Relaxed structures: P-3m1 MgI2(0001) on R-3m MgB9N(10-11)

5 cells of MgI2(0001) on 2 of MgB9N(10-11), with [1-100] along [1-10-1]; the film is strained by +3.0% and −2.8% in the plane and +0.2% along its normal. The learned potential PET-MAD placed the film on the substrate, for up to three pairs of terminations. DFT then relaxed up to 6 Å on each side of the interface, with the rest of the substrate held and the rest of the film rigid, and the same atoms of each slab alone.

The interface (144 B, 30 I, 31 Mg and 16 N atoms), relaxed in r2SCAN+rVV10:
221
Lattice="2.7379 6.8397 0 -8.2138 6.8397 0 0 0 50.4" pbc="T T F"
B 0 3.509 6.974
B -2.738 10.348 6.974
B -0.003 0.467 7.122
B -3.538 5.949 7.077
B 1.938 5.949 7.077
B -1.937 5.95 7.077
B -2.741 7.307 7.122
B -4.675 12.79 7.077
N -2.737 2.497 7.222
N -5.475 9.336 7.222
Mg -5.471 7.343 7.443
Mg 0.005 7.343 7.443
B -4.571 4.779 7.647
B -0.9 4.781 7.644
B 0.905 4.779 7.647
B -3.638 11.621 7.644
B -1.503 3.034 7.711
B -6.711 9.876 7.707
B -4.241 9.874 7.711
B -1.235 9.876 7.707
B 0.001 2.02 7.755
B -2.737 8.86 7.755
B -4.022 4.061 9.232
B -1.452 4.062 9.232
B 1.453 4.06 9.232
B -5.475 5.128 9.171
B 0.001 5.128 9.171
B -4.19 10.902 9.232
B -0.881 2.346 9.298
B 0.882 2.346 9.297
B -3.619 9.186 9.298
B -1.856 9.186 9.297
Mg -2.738 6.588 9.473
Mg -5.476 13.428 9.473
N -2.737 4.525 9.87
N -5.475 11.364 9.87
B -5.476 6.608 9.963
B 0 6.608 9.963
B -6.347 8.105 10.131
B -4.605 8.107 10.133
B -0.872 8.105 10.131
B 0.871 8.107 10.133
B 0.001 3.638 10.168
B -2.737 10.478 10.168
B -2.738 4.572 11.371
B -6.347 6.933 11.429
B -4.605 6.933 11.429
B -0.871 6.933 11.429
B 0.871 6.933 11.429
B -5.476 11.412 11.371
B -5.476 8.454 11.585
B 0 8.454 11.585
N 0 3.639 11.694
N -2.738 10.479 11.694
Mg 0 1.61 12.176
Mg -2.738 8.45 12.176
B -4.193 4.141 12.337
B -1.283 4.141 12.337
B 1.283 4.141 12.337
B -3.623 5.843 12.27
B -1.853 5.843 12.27
B 1.853 5.843 12.27
B -4.021 10.981 12.337
B -4.591 12.683 12.27
B -2.738 3.097 12.397
B -5.476 9.937 12.397
B -4.193 5.154 13.822
B -1.283 5.154 13.822
B 1.283 5.154 13.822
B -2.738 6.198 13.762
B -4.021 11.994 13.822
B -5.476 13.037 13.762
B -3.623 3.452 13.889
B -1.853 3.452 13.889
B -6.361 10.291 13.889
B -4.591 10.291 13.889
Mg -5.476 7.685 13.983
Mg 0 7.685 13.983
N -5.476 5.656 14.465
N 0 5.656 14.465
B 0 0.841 14.574
B -2.738 7.68 14.574
B -0.871 2.362 14.73
B 0.871 2.362 14.73
B -3.609 9.202 14.73
B -1.867 9.202 14.73
B -2.738 4.723 14.788
B -5.476 11.563 14.788
B -0.871 1.19 16.043
B -5.476 5.668 15.985
B 0 5.668 15.985
B -7.342 8.029 16.043
B -3.609 8.029 16.043
B -1.867 8.029 16.043
B 0 2.711 16.198
B -2.738 9.55 16.198
N -2.738 4.735 16.308
N -5.476 11.575 16.308
Mg -2.738 2.706 16.79
Mg -5.476 9.546 16.79
B -6.361 6.939 16.884
B -4.591 6.939 16.884
B -0.885 6.939 16.884
B 0.885 6.939 16.884
B 0 4.193 17.011
B -4.021 5.237 16.95
B -1.455 5.237 16.95
B 1.455 5.237 16.95
B -2.738 11.033 17.011
B -4.193 12.077 16.95
B -6.931 6.25 18.436
B -4.021 6.25 18.436
B -1.455 6.25 18.436
B 1.455 6.25 18.436
B -5.476 7.294 18.376
B 0 7.294 18.376
B -4.591 4.548 18.503
B -0.885 4.548 18.503
B 0.885 4.548 18.503
B -3.623 11.387 18.503
Mg 0 1.942 18.596
Mg -2.738 8.781 18.596
N -2.738 6.752 19.078
N -5.476 13.592 19.078
B -5.476 8.776 19.188
B 0 8.776 19.188
B -3.609 3.458 19.344
B -1.867 3.458 19.344
B -6.347 10.298 19.344
B -4.605 10.298 19.344
B -5.476 5.819 19.402
B 0 5.819 19.402
B -2.738 6.761 20.608
B -5.477 13.599 20.606
B -1.868 2.285 20.656
B -6.341 9.12 20.654
B -4.605 9.128 20.661
B -0.863 9.12 20.667
B -2.737 3.808 20.808
B -5.476 10.647 20.817
N -5.478 5.86 20.909
N 0 5.859 20.92
Mg 0.016 3.799 21.255
Mg -2.717 10.646 21.263
B -0.886 1.196 21.497
B -4.194 6.338 21.545
B -7.328 8.036 21.488
B -3.623 8.037 21.506
B -1.848 8.034 21.52
B -2.741 5.29 21.621
B -6.759 6.337 21.553
B -1.283 6.332 21.564
B 1.285 6.339 21.566
B -5.479 12.133 21.64
B -0.001 1.541 23.002
B -4.259 7.374 23.048
B -3.68 5.638 23.132
B -6.699 7.392 23.053
B -1.225 7.375 23.094
B 1.231 7.388 23.071
B -2.752 8.361 23.055
B -1.826 5.626 23.166
B 1.816 5.664 23.189
B -4.547 12.491 23.169
Mg -2.742 3.01 23.3
Mg -5.464 9.854 23.31
B 0.043 3.096 23.587
B -4.619 4.411 23.639
B -0.82 4.423 23.625
B 0.862 4.421 23.644
N -5.477 7.867 23.645
B -2.71 9.934 23.594
B -3.544 11.288 23.633
N 0.003 7.863 23.654
B 0.021 0.084 23.904
B -2.777 6.868 23.885
I -7.807 7.72 26.243
I -3.615 6.77 26.344
I -0.486 9.475 26.637
I 0.031 5.326 26.719
I -4.512 10.675 26.661
Mg -6.27 6.147 28.058
Mg -2.33 4.883 28.226
Mg 0.911 7.572 28.224
Mg -2.844 8.944 28.187
Mg -6.7 10.516 28.462
I -5.316 8.374 29.746
I -4.733 4.461 29.819
I -0.862 2.977 29.902
I -1.471 7.154 29.948
I -5.763 12.692 30.005
I 0.071 5.238 33.428
I -3.762 6.606 33.428
I -7.595 7.974 33.428
I -0.476 9.341 33.428
I -4.309 10.709 33.428
Mg -2.298 4.781 35.094
Mg -6.131 6.149 35.094
Mg 0.987 7.517 35.094
Mg -2.846 8.885 35.094
Mg -6.679 10.253 35.094
I -0.834 2.958 36.76
I -4.668 4.325 36.76
I -1.382 7.061 36.76
I -5.215 8.429 36.76
I -5.763 12.533 36.76
I 0.097 5.201 40.277
I -3.736 6.569 40.277
I -7.569 7.937 40.277
I -0.451 9.305 40.277
I -4.284 10.673 40.277
Mg -2.271 4.745 41.937
Mg -6.104 6.113 41.937
Mg 1.015 7.481 41.937
Mg -2.818 8.849 41.937
Mg -6.651 10.217 41.937
I -0.808 2.917 43.589
I -4.641 4.285 43.589
I -1.355 7.021 43.589
I -5.188 8.389 43.589
I -5.736 12.492 43.589

The strained slab of P-3m1 MgI2(0001) alone (30 I and 15 Mg atoms), relaxed in r2SCAN+rVV10:
45
Lattice="2.7379 6.8397 0 -8.2138 6.8397 0 0 0 30.24" pbc="T T F"
I 0.071 5.252 6.624
I -3.763 6.621 6.624
I -7.596 7.992 6.625
I -0.473 9.357 6.625
I -4.308 10.724 6.625
Mg -2.297 4.797 8.282
Mg -6.131 6.165 8.283
Mg 0.99 7.531 8.285
Mg -2.841 8.901 8.284
Mg -6.677 10.268 8.284
I -0.833 2.971 9.942
I -4.665 4.339 9.945
I -1.378 7.07 9.944
I -5.21 8.44 9.941
I -5.759 12.543 9.947
I 0.104 5.196 13.456
I -3.729 6.564 13.456
I -7.562 7.931 13.456
I -0.443 9.299 13.456
I -4.276 10.667 13.456
Mg -2.265 4.739 15.122
Mg -6.098 6.107 15.122
Mg 1.02 7.475 15.122
Mg -2.813 8.843 15.122
Mg -6.646 10.21 15.122
I -0.802 2.915 16.787
I -4.635 4.283 16.787
I -1.349 7.019 16.787
I -5.182 8.387 16.787
I -5.73 12.491 16.787
I 0.13 5.159 20.305
I -3.703 6.527 20.305
I -7.536 7.895 20.305
I -0.418 9.263 20.305
I -4.251 10.631 20.305
Mg -2.238 4.703 21.965
Mg -6.071 6.071 21.965
Mg 1.048 7.439 21.965
Mg -2.785 8.807 21.965
Mg -6.618 10.175 21.965
I -0.775 2.875 23.616
I -4.608 4.243 23.616
I -1.322 6.979 23.616
I -5.155 8.347 23.616
I -5.703 12.45 23.616

The interface (144 B, 30 I, 31 Mg and 16 N atoms), relaxed in r2SCAN+rVV10:
221
Lattice="2.7379 6.8397 0 -8.2138 6.8397 0 0 0 50.4" pbc="T T F"
B -2.734 3.965 6.814
B -5.472 10.805 6.814
B -1.346 2.938 6.869
B -6.304 8.076 6.915
B -4.649 8.076 6.914
B -0.828 8.076 6.915
B 0.827 8.076 6.914
B -6.867 9.777 6.869
B -4.084 9.778 6.869
B -1.391 9.777 6.869
Mg -5.486 5.531 7.062
Mg -0.01 5.531 7.062
N 0.002 3.392 7.355
B -2.738 5.515 7.422
N -2.736 10.232 7.355
B -5.476 12.354 7.422
B -7.364 6.999 7.589
B -3.589 6.996 7.588
B -1.888 6.999 7.589
B 1.886 6.996 7.588
B -2.738 2.495 7.807
B -5.476 9.335 7.807
B 0.001 3.464 8.895
B -3.601 5.846 8.935
B -1.873 5.848 8.936
B 1.875 5.846 8.935
B -2.737 10.303 8.895
B -4.611 12.687 8.936
B 0 0.511 9.089
B -2.738 7.351 9.089
N -2.737 2.559 9.305
N -5.475 9.398 9.305
Mg -5.476 7.358 9.638
Mg 0 7.358 9.638
B -4.591 4.764 9.777
B -0.884 4.764 9.776
B 0.885 4.764 9.777
B -3.622 11.603 9.776
B 0.001 1.99 9.917
B -1.453 3.057 9.886
B -2.737 8.829 9.917
B -6.759 9.896 9.886
B -4.191 9.897 9.886
B -1.283 9.896 9.886
B -4.021 4.058 11.336
B -1.455 4.058 11.336
B 1.455 4.058 11.336
B -5.476 5.102 11.276
B 0 5.102 11.276
B -4.193 10.898 11.336
B -0.885 2.356 11.403
B 0.885 2.356 11.403
B -3.623 9.195 11.403
B -1.853 9.195 11.403
Mg -2.738 6.589 11.497
Mg -5.476 13.429 11.497
N -2.738 4.56 11.979
N -5.476 11.4 11.979
B -5.476 6.584 12.088
B 0 6.584 12.088
B -6.347 8.106 12.244
B -4.605 8.106 12.244
B -0.871 8.106 12.244
B 0.871 8.106 12.244
B 0 3.627 12.302
B -2.738 10.467 12.302
B -2.738 4.572 13.499
B -5.476 11.412 13.499
B -6.347 6.933 13.557
B -4.605 6.933 13.557
B -0.871 6.933 13.557
B 0.871 6.933 13.557
B -5.476 8.454 13.713
B 0 8.454 13.713
N 0 3.639 13.822
N -2.738 10.479 13.822
Mg 0 1.61 14.304
Mg -2.738 8.45 14.304
B -3.623 5.843 14.398
B -1.853 5.843 14.398
B 1.853 5.843 14.398
B -4.591 12.683 14.398
B -2.738 3.097 14.525
B -4.193 4.141 14.464
B -1.283 4.141 14.464
B 1.283 4.141 14.464
B -5.476 9.937 14.525
B -4.021 10.981 14.464
B -2.738 6.198 15.89
B -5.476 13.037 15.89
B -3.623 3.452 16.017
B -1.853 3.452 16.017
B -4.193 5.154 15.95
B -1.283 5.154 15.95
B 1.283 5.154 15.95
B -6.361 10.291 16.017
B -4.591 10.291 16.017
B -4.021 11.994 15.95
Mg -5.476 7.685 16.111
Mg 0 7.685 16.111
N -5.476 5.656 16.593
N 0 5.656 16.593
B 0 0.841 16.702
B -2.738 7.68 16.702
B -0.871 2.362 16.858
B 0.871 2.362 16.858
B -2.738 4.723 16.916
B -3.609 9.202 16.858
B -1.867 9.202 16.858
B -5.476 11.563 16.916
B -5.476 5.668 18.113
B 0 5.668 18.113
B -0.871 1.19 18.171
B -7.342 8.029 18.171
B -3.609 8.029 18.171
B -1.867 8.029 18.171
B 0 2.711 18.326
B -2.738 9.55 18.326
N -2.738 4.735 18.436
N -5.476 11.575 18.436
Mg -2.738 2.706 18.918
Mg -5.476 9.546 18.918
B -6.361 6.939 19.012
B -4.591 6.939 19.012
B -0.885 6.939 19.012
B 0.885 6.939 19.012
B 0 4.193 19.139
B -4.021 5.237 19.078
B -1.455 5.237 19.078
B 1.455 5.237 19.078
B -2.738 11.033 19.139
B -4.193 12.077 19.078
B -6.933 6.254 20.548
B -4.027 6.253 20.535
B -1.447 6.257 20.544
B -5.474 7.298 20.509
B 0 7.311 20.507
B -0.888 4.547 20.646
B -4.59 4.552 20.636
B 0.89 4.553 20.639
B 1.46 6.259 20.564
B -3.628 11.385 20.636
Mg -2.768 8.824 20.737
Mg 0.008 1.977 20.805
N -2.742 6.756 21.141
N -5.464 13.612 21.153
B -5.455 8.782 21.317
B -0.02 8.798 21.339
B -3.636 3.473 21.499
B -1.87 3.466 21.502
B -5.479 5.809 21.518
B 0.002 5.821 21.545
B -6.335 10.307 21.47
B -4.599 10.293 21.486
B -2.752 6.828 22.634
B -8.182 6.841 22.677
B -1.901 2.289 22.831
B -0.91 9.135 22.826
B -6.359 9.151 22.788
B -4.657 9.113 22.854
B -2.752 3.776 23.007
B -5.483 10.67 22.951
N -5.495 5.87 23.102
N -0.008 5.935 23.104
B -2.802 5.35 23.327
Mg 0.139 3.818 23.548
B -6.86 6.072 23.526
B -4.253 6.521 23.548
B -1.228 6.604 23.52
B -7.558 8.27 23.473
Mg -2.838 10.462 23.539
B -0.905 1.208 23.644
B 1.351 6.395 23.669
B -3.624 8.049 23.692
B -1.939 8.078 23.691
B -5.555 12.172 23.728
I 0.671 4.494 26.686
I -6.83 7.306 26.71
I 0.203 8.671 26.735
I -3.576 10.11 26.68
I -3.05 5.898 26.798
Mg 1.698 6.865 28.325
Mg -5.41 5.497 28.425
Mg -2.106 8.203 28.383
Mg -6.017 9.531 28.363
Mg -1.648 4.053 28.462
I -5.102 11.828 29.986
I -0.127 2.232 30.079
I -4.009 3.623 30.119
I -0.65 6.355 30.052
I -4.482 7.78 30.054
I 0.791 4.46 33.604
I -3.042 5.828 33.604
I -6.875 7.196 33.604
I 0.244 8.564 33.604
I -3.589 9.932 33.604
Mg -1.578 4.003 35.27
Mg -5.412 5.371 35.27
Mg 1.707 6.739 35.27
Mg -2.126 8.107 35.27
Mg -5.959 9.475 35.27
I -0.115 2.18 36.935
I -3.948 3.548 36.935
I -0.662 6.284 36.935
I -4.495 7.652 36.935
I -5.043 11.755 36.935
I 0.817 4.424 40.453
I -3.016 5.792 40.453
I -6.849 7.16 40.453
I 0.269 8.527 40.453
I -3.564 9.896 40.453
Mg -1.551 3.967 42.113
Mg -5.384 5.335 42.113
Mg 1.735 6.703 42.113
Mg -2.098 8.071 42.113
Mg -5.931 9.439 42.113
I -0.088 2.139 43.764
I -3.921 3.507 43.764
I -0.635 6.243 43.764
I -4.468 7.611 43.764
I -5.016 11.715 43.764
